Relaxed structures: Rh(001) on ZnTiO3(0001) (ilmenite structure)

The metal film is strained to fit the substrate, and the learned potential PET-MAD placed it. DFT then relaxed the substrate's upper half and the film's two nearest planes, with the rest of the film rigid.

The interface (36 O, 40 Rh, 12 Ti and 12 Zn atoms), relaxed in r2SCAN+rVV10:
100
Lattice="5.0596 0 0 2.5298 13.1453 0 0 0 26.5404" pbc="T T F"
Zn 0.001 0.003 5.5
Zn 2.53 4.385 5.5
Zn 5.06 8.767 5.5
O 0.886 1.63 5.747
O 3.498 2.807 5.749
O 5.741 4.337 5.747
O 3.416 6.012 5.747
O 6.028 7.189 5.749
O 3.211 8.719 5.747
O 5.946 10.393 5.747
O 3.498 11.571 5.749
O 5.741 13.1 5.747
Ti 2.531 1.464 6.578
Ti 5.06 5.846 6.578
Ti 2.531 10.228 6.578
Ti 5.059 2.924 7.065
Ti 2.53 7.306 7.065
Ti 5.059 11.687 7.065
O 1.817 0.059 7.935
O 4.108 1.545 7.933
O 1.673 2.784 7.934
O 4.347 4.441 7.935
O 1.578 5.926 7.933
O 4.202 7.166 7.934
O 1.817 8.822 7.935
O 4.108 10.308 7.933
O 6.732 11.547 7.934
Zn 0 0 8.788
Zn 2.53 4.382 8.788
Zn 5.06 8.764 8.788
Zn 2.524 1.457 9.511
Zn 5.052 5.848 9.51
Zn 2.537 10.229 9.498
O 5.932 7.447 10.35
O 3.494 8.67 10.328
O 5.779 10.169 10.33
O 3.39 11.851 10.333
O 0.718 1.442 10.413
O 3.354 3.062 10.428
O 0.91 4.301 10.437
O 3.231 5.758 10.395
O 6.038 13.064 10.357
Ti 2.542 7.339 11.247
Ti 5.059 11.677 11.219
Ti 5.021 2.899 11.304
Ti 2.485 4.422 11.709
Ti 5.078 8.767 11.659
Ti 2.529 13.108 11.693
O 4.108 7.417 12.49
O 6.718 8.632 12.531
O 4.362 10.278 12.45
O 4.183 12.974 12.506
O 4.367 1.467 12.576
O 1.838 5.933 12.574
O 6.623 11.774 12.564
O 1.495 3.122 12.678
O 4.086 4.147 12.689
Zn 2.498 1.495 13.028
Zn 5.031 5.802 13.044
Zn 2.603 10.219 13.196
Rh 1.435 3.629 14.993
Rh 3.967 3.727 15.009
Rh 4.009 1.067 15.118
Rh 1.479 6.309 15.109
Rh 3.989 8.921 15.143
Rh 6.503 8.918 15.102
Rh 3.987 11.582 15.121
Rh 6.497 11.614 15.058
Rh 1.453 1.039 15.242
Rh 3.981 6.331 15.236
Rh 2.736 2.391 17.034
Rh 2.724 4.975 17.048
Rh 5.263 4.985 17.036
Rh 2.723 10.263 17.036
Rh 5.259 10.26 17.041
Rh 5.256 2.398 17.052
Rh 2.724 7.647 17.083
Rh 5.266 7.622 17.072
Rh 2.722 12.868 17.074
Rh 5.265 12.892 17.066
Rh 1.463 1.057 19.02
Rh 3.993 1.057 19.02
Rh 1.463 3.687 19.02
Rh 3.993 3.687 19.02
Rh 1.463 6.316 19.02
Rh 3.993 6.316 19.02
Rh 3.993 8.945 19.02
Rh 6.523 8.945 19.02
Rh 3.993 11.574 19.02
Rh 6.523 11.574 19.02
Rh 2.728 2.372 20.915
Rh 5.258 2.372 20.915
Rh 2.728 5.001 20.915
Rh 5.258 5.001 20.915
Rh 2.728 7.63 20.915
Rh 5.258 7.63 20.915
Rh 2.728 10.259 20.915
Rh 5.258 10.259 20.915
Rh 2.728 12.888 20.915
Rh 5.258 12.888 20.915

The substrate's slab alone (36 O, 12 Ti and 12 Zn atoms), relaxed in r2SCAN+rVV10:
60
Lattice="5.0596 0 0 2.5298 13.1453 0 0 0 26.5404" pbc="T T F"
Zn 0.001 0.003 5.5
Zn 2.53 4.385 5.5
Zn 5.06 8.767 5.5
O 0.886 1.63 5.747
O 3.498 2.807 5.749
O 5.741 4.337 5.747
O 3.416 6.012 5.747
O 6.028 7.189 5.749
O 3.211 8.719 5.747
O 5.946 10.393 5.747
O 3.498 11.571 5.749
O 5.741 13.1 5.747
Ti 2.531 1.464 6.578
Ti 5.06 5.846 6.578
Ti 2.531 10.228 6.578
Ti 5.059 2.924 7.065
Ti 2.53 7.306 7.065
Ti 5.059 11.687 7.065
O 1.817 0.059 7.935
O 4.108 1.545 7.933
O 1.673 2.784 7.934
O 4.347 4.441 7.935
O 1.578 5.926 7.933
O 4.202 7.166 7.934
O 1.817 8.822 7.935
O 4.108 10.308 7.933
O 6.732 11.547 7.934
Zn 0 0 8.788
Zn 2.53 4.382 8.788
Zn 5.06 8.764 8.788
Zn 2.529 1.461 9.489
Zn 5.059 5.842 9.489
Zn 2.529 10.224 9.489
O 0.716 1.402 10.367
O 3.385 3.059 10.366
O 0.956 4.301 10.366
O 3.246 5.784 10.367
O 5.915 7.441 10.366
O 3.485 8.683 10.366
O 5.775 10.166 10.367
O 3.385 11.823 10.366
O 6.015 13.065 10.366
Ti 5.058 2.921 11.237
Ti 2.529 7.303 11.237
Ti 5.058 11.684 11.237
Ti 5.058 -0.001 11.718
Ti 2.528 4.381 11.718
Ti 5.058 8.763 11.718
O 4.377 1.508 12.544
O 1.562 3.037 12.544
O 4.175 4.216 12.544
O 1.847 5.89 12.544
O 4.092 7.419 12.544
O 6.705 8.598 12.544
O 4.377 10.272 12.544
O 6.621 11.801 12.544
O 4.175 12.979 12.544
Zn 2.528 1.46 12.782
Zn 5.058 5.842 12.782
Zn 2.528 10.223 12.782

The strained film alone (40 Rh atoms), relaxed in r2SCAN+rVV10:
40
Lattice="5.0596 0 0 2.5298 13.1453 0 0 0 26.5404" pbc="T T F"
Rh 1.208 1.063 14.745
Rh 3.737 1.063 14.745
Rh 1.208 3.692 14.745
Rh 3.737 3.692 14.745
Rh 3.737 6.321 14.745
Rh 6.267 6.321 14.745
Rh 3.737 8.95 14.745
Rh 6.267 8.95 14.745
Rh 3.737 11.579 14.745
Rh 6.267 11.579 14.745
Rh 2.469 2.377 16.67
Rh 4.999 2.377 16.67
Rh 2.469 5.006 16.67
Rh 4.999 5.006 16.67
Rh 2.469 7.635 16.67
Rh 4.999 7.635 16.67
Rh 2.469 10.264 16.67
Rh 4.999 10.264 16.67
Rh 4.999 12.893 16.67
Rh 7.528 12.893 16.67
Rh 1.202 1.063 18.631
Rh 3.732 1.063 18.631
Rh 1.202 3.692 18.631
Rh 3.732 3.692 18.631
Rh 3.732 6.321 18.631
Rh 6.262 6.321 18.631
Rh 3.732 8.95 18.631
Rh 6.262 8.95 18.631
Rh 3.732 11.579 18.631
Rh 6.262 11.579 18.631
Rh 2.467 2.377 20.526
Rh 4.997 2.377 20.526
Rh 2.467 5.006 20.526
Rh 4.997 5.006 20.526
Rh 2.467 7.635 20.526
Rh 4.997 7.635 20.526
Rh 2.467 10.264 20.526
Rh 4.997 10.264 20.526
Rh 4.997 12.893 20.526
Rh 7.527 12.893 20.526
